Relaxed structures from a DFT study of interstitial Y in Al3Y (P63/mmc)

They can include metastable forms and reference structures, such as a clean host or a free molecule. Learned potentials proposed many of the starting structures, and made any amorphous part.

A periodic cell (Al72Y25), relaxed in r2SCAN:
97
Lattice="6.2992 -10.9106 0 -6.2992 -10.9106 0 0 0 -13.7064" pbc="T T T"
Y 0 -18.186 -12.566
Al -1.743 -15.596 -12.566
Al 1.743 -15.596 -12.566
Y -3.154 -12.733 -12.566
Y 3.154 -12.733 -12.566
Al 0 -12.512 -12.566
Al -4.928 -10.079 -12.566
Al -1.386 -10.112 -12.566
Al 1.385 -10.112 -12.566
Al 4.928 -10.079 -12.566
Y 0 -7.27 -12.566
Al -3.185 -7.061 -12.566
Al 3.185 -7.061 -12.566
Al -1.793 -4.674 -12.566
Al 1.793 -4.674 -12.566
Al 0 -1.568 -12.566
Al 0 -20.191 -10.285
Al -1.736 -17.183 -10.285
Al 1.736 -17.183 -10.285
Al -3.125 -14.837 -10.339
Al 3.125 -14.837 -10.34
Y 0 -14.553 -10.3
Al -4.962 -11.656 -10.339
Al -1.354 -11.694 -10.346
Al 1.353 -11.693 -10.346
Al 4.961 -11.656 -10.339
Al 0 -9.349 -10.346
Y -3.153 -9.092 -10.3
Y 3.153 -9.092 -10.3
Al -1.837 -6.243 -10.339
Al 1.837 -6.243 -10.339
Y 0 -3.638 -10.33
Y 3.206 -12.763 -8.25
Y -3.206 -12.763 -8.25
Y 0 -7.21 -8.25
Al 0 -12.54 -8.097
Al -1.41 -10.098 -8.097
Al 1.41 -10.098 -8.097
Y 0 -18.186 -7.967
Al -1.788 -15.571 -8.02
Al 1.788 -15.571 -8.02
Al -4.928 -10.131 -8.02
Al 4.928 -10.131 -8.02
Al -3.14 -7.034 -8.02
Al 3.14 -7.034 -8.02
Al -1.768 -4.659 -8.039
Al 1.768 -4.659 -8.039
Al 0 -1.596 -8.039
Al 0 -20.277 -5.713
Al -1.811 -17.14 -5.713
Al 1.811 -17.14 -5.713
Al -3.192 -14.757 -5.713
Al 3.192 -14.756 -5.713
Y 0 -14.537 -5.713
Al -2.265 -12.22 -5.713
Al 2.265 -12.22 -5.713
Al -4.925 -11.754 -5.713
Al 4.925 -11.754 -5.713
Y 0 -10.912 -5.713
Y -3.139 -9.1 -5.713
Y 3.139 -9.1 -5.713
Al 0 -8.296 -5.713
Al -1.733 -6.225 -5.713
Al 1.733 -6.226 -5.713
Y 0 -3.638 -5.713
Y 0 -18.186 -3.458
Al -1.788 -15.571 -3.405
Al 1.788 -15.571 -3.405
Al -4.928 -10.131 -3.405
Al 4.928 -10.131 -3.405
Al -3.14 -7.034 -3.405
Al 3.14 -7.035 -3.405
Al -1.768 -4.659 -3.387
Al 1.768 -4.659 -3.387
Al 0 -1.596 -3.387
Al 0 -12.541 -3.329
Al -1.41 -10.098 -3.329
Al 1.41 -10.098 -3.329
Y -3.207 -12.763 -3.176
Y 3.206 -12.763 -3.176
Y 0 -7.21 -3.176
Al 0 -20.191 -1.14
Al -1.736 -17.183 -1.14
Al 1.736 -17.183 -1.14
Al -3.125 -14.837 -1.087
Al 3.125 -14.837 -1.087
Y 0 -14.553 -1.126
Al -4.962 -11.656 -1.087
Al -1.354 -11.694 -1.08
Al 1.353 -11.693 -1.08
Al 4.961 -11.656 -1.087
Al 0 -9.349 -1.08
Y -3.153 -9.092 -1.126
Y 3.153 -9.092 -1.126
Al -1.837 -6.243 -1.087
Al 1.837 -6.244 -1.087
Y 0 -3.638 -1.096

A periodic cell (Al72Y25), relaxed in r2SCAN:
97
Lattice="6.2992 -10.9106 0 -6.2992 -10.9106 0 0 0 -13.7064" pbc="T T T"
Y -3.127 -12.716 -12.553
Y 3.168 -12.728 -12.571
Al 1.427 -10.087 -12.561
Al 4.897 -10.109 -12.565
Y 0.01 -7.259 -12.571
Al 3.143 -7.07 -12.565
Al -1.795 -15.61 -12.519
Al 1.722 -15.588 -12.517
Al 0.048 -12.439 -12.507
Al -4.967 -10.115 -12.519
Al -1.299 -10.105 -12.507
Al -3.19 -7.081 -12.517
Al -1.833 -4.695 -12.525
Al 1.804 -4.695 -12.514
Al -0.015 -1.545 -12.514
Y -0.082 -18.232 -12.416
Al -0.022 -20.246 -10.253
Al -1.796 -17.172 -10.253
Al -3.162 -14.779 -10.291
Al 3.121 -14.789 -10.288
Y -0.015 -14.534 -10.256
Al -4.931 -11.715 -10.291
Al -1.337 -11.683 -10.28
Al 1.428 -11.681 -10.273
Al 4.885 -11.702 -10.284
Al 0.047 -9.289 -10.273
Y -3.146 -9.112 -10.255
Y 3.17 -9.08 -10.281
Al -1.799 -6.269 -10.288
Al 1.758 -6.284 -10.284
Y -0.025 -3.651 -10.277
Al 1.751 -17.174 -10.243
Al 1.812 -4.709 -8.076
Al -0.023 -1.532 -8.076
Y -0.011 -18.191 -7.958
Al -1.815 -15.602 -8.047
Al 1.777 -15.595 -8.006
Y 3.149 -12.765 -7.981
Y -3.134 -12.72 -8.04
Al 0.04 -12.44 -8.034
Al -4.97 -10.137 -8.047
Al -1.304 -10.111 -8.034
Al 1.428 -10.086 -7.993
Al 4.881 -10.119 -8.007
Y -0.031 -7.256 -7.981
Al 3.126 -7.079 -8.008
Al -3.169 -7.03 -8.006
Al -1.84 -4.699 -8.03
Y 0.078 -3.592 -6.04
Y -0.089 -14.495 -5.907
Y -3.149 -9.195 -5.907
Al 0.009 -20.332 -5.768
Al -1.855 -17.103 -5.768
Al -3.174 -14.74 -5.752
Al -4.903 -11.745 -5.752
Al 3.152 -14.804 -5.664
Al -1.357 -11.694 -5.733
Al 1.386 -11.696 -5.722
Al 4.939 -11.743 -5.742
Al 0.013 -9.317 -5.722
Y 3.173 -9.079 -5.684
Al -1.796 -6.234 -5.664
Al 1.748 -6.216 -5.742
Al 1.813 -17.137 -5.644
Y -0.163 -18.278 -3.66
Al -1.755 -15.528 -3.452
Al 1.114 -15.272 -3.479
Al 0.009 -12.536 -3.453
Al -4.876 -10.122 -3.452
Al -1.403 -10.09 -3.453
Al -3.22 -7.765 -3.479
Al -0.859 -4.133 -3.539
Y 3.183 -12.767 -3.415
Y -3.113 -12.708 -3.419
Al 4.957 -10.194 -3.443
Al 1.353 -10.129 -3.439
Y -0.016 -7.226 -3.416
Al 3.099 -6.975 -3.443
Al 1.763 -4.586 -3.449
Al 0.059 -1.636 -3.449
Al -2.909 -5.317 -3.266
Y 1.471 -17.335 -1.265
Y 3.154 -9.089 -1.19
Al 0.014 -20.22 -1.145
Al -1.756 -17.154 -1.145
Al -3.149 -14.784 -1.127
Al 3.077 -14.798 -1.068
Al -4.929 -11.701 -1.127
Al -1.33 -11.679 -1.132
Al 1.398 -11.692 -1.136
Al 4.946 -11.695 -1.127
Al 0.022 -9.309 -1.136
Al -1.828 -6.303 -1.068
Al 1.794 -6.235 -1.127
Y -0.123 -14.405 -0.987
Y -3.088 -9.27 -0.986
Y 0.038 -3.615 -0.919

A periodic cell (Al72Y25), relaxed in r2SCAN:
97
Lattice="6.2992 -10.9106 0 -6.2992 -10.9106 0 0 0 -13.7064" pbc="T T T"
Al -4.968 -10.154 -12.568
Al 1.374 -10.059 -12.58
Al 4.891 -10.145 -12.574
Al -1.371 -10.048 -12.582
Y 0.054 -7.213 -12.635
Al -3.142 -7.06 -12.582
Al -1.78 -4.676 -12.577
Al -0.025 -1.632 -12.575
Y 0.014 -18.222 -12.501
Al 1.798 -15.588 -12.517
Al -1.73 -15.539 -12.519
Y -3.126 -12.675 -12.517
Y 3.111 -12.733 -12.549
Al 0.01 -12.395 -12.525
Al 3.223 -7.014 -12.525
Al 1.83 -4.591 -12.528
Al -0.028 -20.295 -10.279
Al 1.8 -17.172 -10.275
Al -1.741 -17.134 -10.273
Al -3.12 -14.759 -10.28
Al 3.178 -14.798 -10.283
Y 0.041 -14.49 -10.273
Al -4.966 -11.734 -10.285
Al 4.9 -11.742 -10.285
Al -1.351 -11.622 -10.267
Al 1.382 -11.622 -10.271
Al 0.006 -9.249 -10.331
Y -3.2 -9.106 -10.305
Y 3.171 -9.068 -10.299
Al -1.777 -6.266 -10.316
Al 1.822 -6.223 -10.308
Y 0.005 -3.672 -10.286
Y 0.04 -7.147 -8.141
Y 0.011 -18.229 -8.03
Al -1.755 -15.558 -8.043
Al 1.813 -15.604 -8.034
Y 3.124 -12.768 -8.014
Y -3.149 -12.72 -8.047
Al 0.013 -12.399 -8.011
Al -4.966 -10.176 -8.011
Al 4.894 -10.168 -8.003
Al -1.401 -10.045 -8.026
Al 1.399 -10.05 -8.018
Al -3.105 -7.079 -7.983
Al 3.176 -7.026 -8.02
Al -1.768 -4.684 -7.986
Al 1.807 -4.63 -8.005
Al -0.029 -1.646 -7.987
Y 0.041 -14.514 -5.875
Al 1.696 -17.153 -5.769
Al -1.706 -17.108 -5.752
Al -3.079 -14.723 -5.75
Al -1.388 -11.736 -5.783
Al -0.046 -20.312 -5.724
Al 3.145 -14.817 -5.707
Al -4.96 -11.778 -5.724
Al 4.878 -11.772 -5.72
Al 1.371 -11.654 -5.705
Y -3.356 -9.162 -5.695
Y 3.261 -9.058 -5.678
Al 1.882 -6.212 -5.743
Y 0.008 -3.699 -5.662
Y -0.019 -8.906 -5.622
Al -1.775 -6.341 -5.583
Y -0.088 -18.245 -3.442
Al -1.574 -15.453 -3.416
Al 1.569 -15.377 -3.416
Y 3.152 -12.766 -3.411
Y -3.174 -12.748 -3.426
Al 0.075 -12.723 -3.446
Al -1.304 -10.546 -3.449
Al -5.03 -10.2 -3.406
Al 1.428 -10.175 -3.392
Al 4.88 -10.185 -3.397
Al -1.778 -8.209 -3.436
Al 3.338 -6.903 -3.401
Al -3.623 -6.755 -3.393
Al -1.86 -4.668 -3.405
Al 1.998 -4.517 -3.414
Al -0.039 -1.632 -3.412
Y 0.472 -6.878 -3.174
Al -0.044 -9.29 -1.21
Al -1.846 -6.298 -1.205
Y 0.02 -3.708 -1.16
Al -0.049 -20.271 -1.121
Al -1.611 -17.083 -1.096
Al 1.641 -17.133 -1.072
Al 3.111 -14.798 -1.129
Al -3.015 -14.671 -1.095
Al -4.956 -11.752 -1.121
Al -1.375 -11.733 -1.106
Al 1.363 -11.68 -1.147
Al 4.889 -11.746 -1.118
Y -3.261 -9.136 -1.145
Y 3.144 -9.022 -1.143
Y 0.047 -14.473 -0.974
Al 2.035 -6.101 -1.006

A periodic cell (Al72Y25), relaxed in r2SCAN:
97
Lattice="6.2992 -10.9106 0 -6.2992 -10.9106 0 0 0 -13.7064" pbc="T T T"
Y 3.167 -12.733 -12.601
Al 4.95 -10.15 -12.551
Al -1.794 -4.638 -12.567
Al 1.807 -4.637 -12.568
Al 0.008 -1.612 -12.575
Y -0.005 -18.195 -12.543
Al -1.764 -15.562 -12.544
Al 1.773 -15.564 -12.547
Y -3.132 -12.723 -12.537
Al 0.055 -12.511 -12.529
Al 1.433 -10.155 -12.517
Al -4.926 -10.14 -12.544
Al -1.332 -10.144 -12.481
Y 0.007 -7.246 -12.544
Al -3.173 -7.022 -12.534
Al 3.178 -7.005 -12.544
Al -0.03 -20.263 -10.314
Al -1.761 -17.141 -10.277
Al 1.743 -17.12 -10.307
Al -3.143 -14.763 -10.274
Al 3.144 -14.727 -10.299
Y -0.005 -14.534 -10.279
Al -4.943 -11.765 -10.316
Al 4.893 -11.758 -10.302
Al -1.342 -11.721 -10.259
Al 1.398 -11.712 -10.261
Al 0.037 -9.335 -10.307
Y -3.165 -9.091 -10.266
Y 3.167 -9.077 -10.303
Al -1.804 -6.196 -10.333
Al 1.814 -6.218 -10.301
Y 0.004 -3.665 -10.328
Y -0.018 -7.196 -8.177
Al -5.082 -10.253 -8.141
Al 4.867 -10.188 -8.055
Al -1.309 -10.142 -8.065
Al -3.143 -6.879 -8.116
Y -0.007 -18.203 -8.02
Al -1.803 -15.568 -8.015
Al 1.779 -15.509 -8.035
Y -3.154 -12.733 -8
Y 3.134 -12.74 -8.003
Al 0.027 -12.484 -7.97
Al 1.404 -10.106 -8.006
Al 3.127 -7.018 -8.019
Al -1.751 -4.593 -8.02
Al 1.756 -4.643 -7.998
Al -0.052 -1.679 -8.029
Y -3.431 -9.033 -6.229
Al -0.06 -20.289 -5.766
Al 1.782 -17.119 -5.765
Y -0.006 -14.59 -5.788
Al -4.94 -11.731 -5.759
Y 3.267 -9.081 -5.784
Al -1.822 -17.154 -5.728
Al -3.174 -14.777 -5.706
Al 3.17 -14.783 -5.727
Al -1.354 -11.67 -5.691
Al 1.381 -11.661 -5.663
Al 4.906 -11.746 -5.731
Al -1.763 -6.268 -5.749
Al 1.717 -6.281 -5.699
Y 0 -3.635 -5.688
Y -0.098 -8.971 -5.594
Al -2.557 -9.358 -3.746
Y -0.025 -18.184 -3.478
Al 0.163 -12.842 -3.459
Al -4.984 -10.121 -3.46
Al -1.742 -15.555 -3.419
Al 1.724 -15.545 -3.43
Y 3.24 -12.802 -3.403
Y -3.091 -12.687 -3.406
Al 1.799 -10.08 -3.424
Al 4.9 -10.113 -3.417
Al 3.153 -7.061 -3.41
Al -3.204 -6.94 -3.42
Al -1.778 -4.683 -3.426
Al 1.806 -4.658 -3.412
Al 0.04 -1.584 -3.429
Y 0.001 -7.242 -3.15
Al -0.645 -10.505 -3.038
Al 1.392 -11.713 -1.202
Al 0.04 -20.221 -1.138
Al 1.732 -17.182 -1.122
Al -1.736 -17.148 -1.137
Al -3.109 -14.759 -1.135
Al 3.129 -14.81 -1.135
Y 0.023 -14.591 -1.062
Al -4.899 -11.703 -1.121
Al 4.975 -11.694 -1.136
Al -1.838 -6.233 -1.072
Al 1.851 -6.224 -1.098
Y 0.003 -3.657 -1.143
Al -1.343 -11.812 -0.986
Y -3.098 -9.116 -0.986
Y 3.24 -9.07 -1.039
Al 0.119 -9.318 -0.917

A periodic cell (Al72Y25), relaxed in r2SCAN:
97
Lattice="6.2992 -10.9106 0 -6.2992 -10.9106 0 0 0 -13.7064" pbc="T T T"
Y 0.031 -7.276 -12.918
Y -0.111 -18.247 -12.809
Al -1.789 -15.575 -12.585
Al 1.724 -15.529 -12.574
Y -3.134 -12.716 -12.561
Y 3.157 -12.684 -12.632
Al 0.016 -12.464 -12.599
Al -4.926 -10.12 -12.577
Al -1.347 -10.109 -12.628
Al 1.402 -10.114 -12.622
Al 4.925 -10.143 -12.589
Al -3.218 -7.038 -12.635
Al 3.131 -7.033 -12.632
Al -1.826 -4.623 -12.612
Al 1.76 -4.645 -12.614
Al -0.001 -1.615 -12.572
Al -0.009 -20.237 -10.284
Y 1.172 -17.365 -10.284
Al -1.792 -17.168 -10.284
Al -3.178 -14.753 -10.284
Al 2.955 -14.533 -10.284
Y -0.123 -14.397 -10.284
Al -4.935 -11.697 -10.284
Al -1.371 -11.675 -10.284
Al 1.455 -11.739 -10.284
Al 4.907 -11.711 -10.284
Al 0.083 -9.486 -10.284
Y -3.055 -9.115 -10.284
Y 3.164 -9.097 -10.284
Al -0.367 -7.065 -10.282
Al 1.926 -6.196 -10.284
Al -2.422 -5.943 -10.285
Y -0.058 -3.702 -10.284
Al -1.789 -15.575 -7.983
Al 1.724 -15.53 -7.994
Y -3.134 -12.716 -8.007
Al 0.016 -12.464 -7.969
Al -4.926 -10.12 -7.991
Al 4.925 -10.143 -7.979
Al -1.826 -4.624 -7.956
Al 1.76 -4.645 -7.954
Al -0.001 -1.615 -7.996
Y 3.157 -12.684 -7.936
Al -1.347 -10.109 -7.939
Al 1.402 -10.114 -7.945
Al -3.217 -7.038 -7.934
Al 3.132 -7.033 -7.936
Y -0.111 -18.247 -7.759
Y 0.032 -7.276 -7.648
Al 0.011 -20.307 -5.674
Al -1.805 -17.094 -5.662
Al 1.725 -17.127 -5.66
Al 3.094 -14.757 -5.709
Al -3.16 -14.722 -5.703
Y -0.033 -14.525 -5.698
Al -4.914 -11.74 -5.717
Al -1.386 -11.722 -5.7
Al 1.371 -11.723 -5.684
Al 4.941 -11.729 -5.698
Y -3.153 -9.089 -5.693
Y 3.17 -9.081 -5.677
Al -1.882 -6.196 -5.667
Y -0.036 -3.654 -5.699
Al 0.001 -9.396 -5.636
Al 1.82 -6.179 -5.634
Y -0.037 -18.204 -3.431
Al -1.782 -15.523 -3.431
Al 1.724 -15.547 -3.431
Y -3.15 -12.716 -3.431
Y 3.145 -12.731 -3.431
Al -0.009 -12.516 -3.431
Al -4.918 -10.152 -3.431
Al 4.931 -10.159 -3.431
Al -1.395 -10.135 -3.431
Al 1.383 -10.135 -3.43
Y -0.035 -7.256 -3.431
Al -3.205 -7.031 -3.431
Al 3.136 -7.013 -3.43
Al -1.829 -4.634 -3.431
Al 1.759 -4.603 -3.43
Al 0.006 -1.616 -3.431
Al 0.011 -20.307 -1.187
Al -1.805 -17.094 -1.2
Al 1.725 -17.127 -1.202
Al 3.094 -14.757 -1.152
Al -3.16 -14.723 -1.158
Y -0.033 -14.525 -1.164
Al -1.386 -11.721 -1.161
Al 1.371 -11.723 -1.177
Al 4.941 -11.729 -1.163
Al 0 -9.396 -1.225
Y -3.153 -9.089 -1.169
Y 3.17 -9.081 -1.184
Al -1.882 -6.197 -1.195
Al 1.82 -6.179 -1.227
Y -0.036 -3.654 -1.162
Al -4.914 -11.74 -1.144

A periodic cell (Al72Y25), relaxed in r2SCAN:
97
Lattice="6.2992 -10.9106 0 -6.2992 -10.9106 0 0 0 -13.7064" pbc="T T T"
Al -5.205 -10.28 -12.794
Al -1.093 -10.28 -12.794
Al -3.149 -6.72 -12.794
Y 0.007 -18.189 -12.642
Al -1.779 -15.576 -12.57
Al 1.738 -15.474 -12.581
Y -3.149 -12.724 -12.642
Al 0.069 -12.582 -12.581
Al 1.481 -10.136 -12.581
Al 4.82 -10.136 -12.581
Y -0.005 -7.278 -12.642
Al 3.15 -7.039 -12.57
Al 1.78 -4.666 -12.57
Al -1.737 -4.563 -12.581
Al -0.067 -1.671 -12.581
Y 3.15 -12.731 -12.506
Y -3.149 -9.095 -11.493
Al 0.116 -20.207 -10.282
Al 1.809 -17.274 -10.282
Al -1.763 -17.167 -10.282
Al 3.151 -14.874 -10.282
Al -3.149 -14.767 -10.282
Y -0.01 -14.555 -10.282
Al 1.294 -11.659 -10.282
Al 5.007 -11.658 -10.282
Al -4.842 -11.62 -10.282
Al -1.456 -11.62 -10.282
Al -0.114 -9.297 -10.282
Y 3.15 -9.082 -10.282
Al -1.808 -6.364 -10.282
Al 1.765 -6.257 -10.282
Y 0.011 -3.644 -10.282
Y -3.149 -9.092 -9.07
Y 3.15 -12.73 -8.058
Al -1.779 -15.576 -7.993
Al 1.738 -15.473 -7.982
Al 0.068 -12.581 -7.983
Al 1.48 -10.136 -7.983
Al 4.82 -10.136 -7.982
Al 3.15 -7.038 -7.993
Al 1.78 -4.665 -7.993
Al -1.737 -4.563 -7.982
Al -0.067 -1.671 -7.983
Y 0.006 -18.189 -7.921
Y -3.149 -12.724 -7.922
Y -0.005 -7.278 -7.921
Al -5.204 -10.28 -7.77
Al -1.094 -10.28 -7.77
Al -3.149 -6.719 -7.77
Al -1.787 -17.154 -5.702
Al -3.149 -14.794 -5.702
Al 3.15 -14.702 -5.718
Y -0.013 -14.556 -5.678
Al 1.442 -11.744 -5.718
Al 4.859 -11.744 -5.718
Y -3.149 -9.094 -5.678
Y 3.15 -9.078 -5.678
Al 1.788 -6.243 -5.702
Y 0.014 -3.646 -5.678
Al -0.075 -20.245 -5.632
Al 1.747 -17.09 -5.632
Al -4.971 -11.766 -5.632
Al -1.327 -11.766 -5.632
Al 0.077 -9.335 -5.632
Al -1.745 -6.179 -5.632
Y -0.005 -18.182 -3.429
Al -1.785 -15.579 -3.429
Al 1.787 -15.52 -3.429
Y -3.149 -12.737 -3.428
Y 3.15 -12.73 -3.429
Al 0.053 -12.516 -3.429
Al 1.416 -10.155 -3.429
Al 4.885 -10.155 -3.429
Al -4.945 -10.13 -3.429
Al -1.353 -10.13 -3.429
Y 0.006 -7.272 -3.429
Al -3.149 -7.019 -3.428
Al 3.15 -7.032 -3.429
Al 1.786 -4.669 -3.429
Al -1.786 -4.609 -3.429
Al -0.052 -1.605 -3.429
Al -0.075 -20.245 -1.226
Al -1.787 -17.154 -1.155
Al 1.747 -17.09 -1.226
Al -3.149 -14.794 -1.155
Y -0.013 -14.557 -1.179
Al -4.971 -11.766 -1.226
Al -1.327 -11.766 -1.226
Al 0.077 -9.335 -1.226
Y -3.149 -9.093 -1.179
Y 3.15 -9.078 -1.179
Al -1.745 -6.179 -1.226
Al 1.788 -6.243 -1.155
Y 0.014 -3.646 -1.179
Al 3.15 -14.703 -1.14
Al 1.442 -11.744 -1.139
Al 4.858 -11.744 -1.14

A periodic cell (Al72Y25), relaxed in r2SCAN:
97
Lattice="6.2992 -10.9106 0 -6.2992 -10.9106 0 0 0 -13.7064" pbc="T T T"
Y -0.093 -18.256 -12.723
Al -1.805 -15.634 -12.62
Al 1.71 -15.612 -12.623
Y 3.157 -12.751 -12.568
Y -3.138 -12.74 -12.586
Al 0.037 -12.463 -12.632
Al -4.978 -10.139 -12.62
Al -1.31 -10.128 -12.632
Al 1.416 -10.111 -12.578
Al 4.887 -10.133 -12.574
Y -0.001 -7.283 -12.569
Al -3.202 -7.105 -12.623
Al 3.132 -7.094 -12.574
Al -1.844 -4.719 -12.616
Al 1.793 -4.719 -12.626
Al -0.026 -1.569 -12.626
Y 0.028 -3.638 -10.515
Al 3.066 -14.821 -10.366
Y -0.133 -14.429 -10.445
Y -3.099 -9.293 -10.445
Al -1.838 -6.327 -10.367
Al 0.003 -20.244 -10.287
Al -1.767 -17.178 -10.287
Al -3.16 -14.808 -10.306
Al -4.94 -11.725 -10.306
Al -1.341 -11.702 -10.301
Al 1.387 -11.716 -10.297
Al 4.934 -11.719 -10.306
Al 0.011 -9.333 -10.297
Al 1.782 -6.26 -10.306
Y 1.46 -17.359 -10.168
Y 3.143 -9.114 -10.243
Al -2.917 -5.339 -8.168
Al -1.766 -15.552 -7.98
Al 1.105 -15.298 -7.953
Y 3.172 -12.792 -8.017
Y -3.124 -12.732 -8.014
Al -0.002 -12.56 -7.98
Al 1.342 -10.153 -7.993
Al 4.946 -10.219 -7.99
Al -4.887 -10.146 -7.98
Al -1.414 -10.114 -7.98
Al -3.233 -7.787 -7.953
Y -0.028 -7.249 -8.017
Al 3.087 -6.999 -7.99
Al 1.752 -4.61 -7.984
Al 0.048 -1.659 -7.984
Al -0.868 -4.155 -7.895
Y -0.175 -18.303 -7.773
Al 1.801 -17.162 -5.788
Al 3.14 -14.829 -5.769
Al -1.808 -6.258 -5.769
Al -0.002 -20.355 -5.664
Al -1.866 -17.127 -5.664
Al -3.186 -14.764 -5.681
Al -4.915 -11.769 -5.681
Al 4.928 -11.768 -5.691
Al -1.368 -11.718 -5.7
Al 1.376 -11.72 -5.71
Al 0.002 -9.341 -5.71
Y 3.162 -9.103 -5.749
Al 1.737 -6.241 -5.691
Y -0.101 -14.52 -5.526
Y -3.161 -9.22 -5.525
Y 0.065 -3.617 -5.392
Y -0.023 -18.215 -3.474
Y 3.138 -12.789 -3.452
Y -0.043 -7.28 -3.452
Al -1.826 -15.626 -3.386
Al 1.764 -15.62 -3.426
Y -3.144 -12.744 -3.393
Al 0.029 -12.463 -3.399
Al -4.981 -10.161 -3.386
Al -1.315 -10.135 -3.399
Al 1.417 -10.11 -3.44
Al 4.87 -10.143 -3.425
Al -3.181 -7.054 -3.426
Al 3.115 -7.103 -3.425
Al -1.852 -4.723 -3.403
Al 1.801 -4.733 -3.357
Al -0.034 -1.556 -3.357
Al -0.033 -20.27 -1.18
Al -1.808 -17.196 -1.18
Al 1.739 -17.198 -1.189
Y -0.027 -14.558 -1.177
Al -1.348 -11.707 -1.152
Al 1.417 -11.705 -1.16
Al 0.036 -9.313 -1.16
Y -3.157 -9.136 -1.177
Y 3.159 -9.104 -1.151
Y -0.036 -3.675 -1.157
Al -3.173 -14.803 -1.142
Al 3.109 -14.813 -1.145
Al -4.942 -11.739 -1.142
Al 4.874 -11.725 -1.149
Al -1.81 -6.293 -1.145
Al 1.747 -6.308 -1.149

A periodic cell (Al72Y25), relaxed in r2SCAN:
97
Lattice="6.2992 -10.9106 0 -6.2992 -10.9106 0 0 0 -13.7064" pbc="T T T"
Y -3.126 -12.707 -12.592
Y 3.111 -12.706 -12.593
Al -1.362 -10.102 -12.568
Al 1.347 -10.102 -12.568
Y -0.008 -7.256 -12.616
Al -1.762 -4.618 -12.567
Al 1.747 -4.619 -12.567
Al -0.007 -1.646 -12.581
Y -0.007 -18.199 -12.533
Al -1.843 -15.577 -12.497
Al 1.829 -15.576 -12.497
Al -0.008 -12.418 -12.544
Al -4.962 -10.177 -12.54
Al 4.948 -10.177 -12.54
Al -3.151 -6.989 -12.527
Al 3.136 -6.99 -12.527
Al -0.008 -20.273 -10.293
Al -1.776 -17.144 -10.282
Al 1.762 -17.144 -10.282
Al -3.179 -14.742 -10.289
Al 3.164 -14.741 -10.289
Y -0.007 -14.514 -10.298
Al -4.926 -11.758 -10.301
Al 4.911 -11.758 -10.301
Al -1.388 -11.669 -10.286
Al 1.372 -11.669 -10.286
Al -0.008 -9.291 -10.331
Y -3.177 -9.081 -10.318
Y 3.162 -9.081 -10.318
Al -1.782 -6.219 -10.321
Al 1.768 -6.22 -10.321
Y -0.007 -3.656 -10.292
Y -0.008 -7.174 -8.16
Al -1.824 -15.576 -8.059
Al 1.81 -15.575 -8.059
Al -4.959 -10.184 -8.067
Al 4.944 -10.184 -8.067
Al -1.395 -10.057 -8.058
Al 1.38 -10.058 -8.058
Al -3.135 -7.002 -8.054
Al 3.12 -7.002 -8.054
Y -0.007 -18.206 -8.02
Y -3.149 -12.741 -8.003
Y 3.134 -12.74 -8.002
Al -0.008 -12.426 -8.05
Al -1.763 -4.637 -8.009
Al 1.748 -4.638 -8.009
Al -0.007 -1.644 -8.012
Y -0.007 -14.585 -5.946
Y -3.342 -9.052 -5.88
Y 3.327 -9.053 -5.88
Al -1.403 -11.626 -5.8
Al 1.387 -11.626 -5.8
Al -0.007 -20.281 -5.736
Al -1.787 -17.152 -5.74
Al 1.772 -17.152 -5.74
Al -3.154 -14.797 -5.74
Al 3.14 -14.797 -5.74
Al -4.931 -11.726 -5.731
Al 4.916 -11.727 -5.731
Al -1.778 -6.263 -5.722
Al 1.763 -6.264 -5.722
Y -0.007 -3.638 -5.678
Y -0.008 -8.967 -5.603
Al -0.007 -11.185 -3.602
Y -3.107 -12.735 -3.452
Y 3.092 -12.735 -3.452
Y -0.007 -18.222 -3.448
Al -1.711 -15.595 -3.418
Al 1.696 -15.595 -3.418
Al -4.894 -10.102 -3.414
Al 4.88 -10.102 -3.414
Al -1.973 -9.692 -3.389
Al 1.957 -9.691 -3.39
Al -3.186 -7.077 -3.415
Al 3.172 -7.078 -3.415
Al -1.866 -4.647 -3.425
Al 1.851 -4.647 -3.425
Al -0.007 -1.558 -3.428
Al -0.008 -13.552 -3.325
Y -0.007 -7.081 -3.208
Al -1.359 -11.689 -1.203
Al 1.343 -11.689 -1.204
Al -0.008 -9.363 -1.224
Y -0.007 -3.66 -1.184
Al -0.007 -20.25 -1.134
Al -1.737 -17.154 -1.115
Al 1.722 -17.154 -1.115
Al -3.116 -14.768 -1.125
Al 3.101 -14.767 -1.125
Al -4.933 -11.715 -1.145
Al 4.919 -11.715 -1.145
Al -1.871 -6.204 -1.099
Al 1.856 -6.204 -1.1
Y -3.247 -9.037 -0.96
Y 3.232 -9.037 -0.961
Y -0.007 -14.634 -0.824
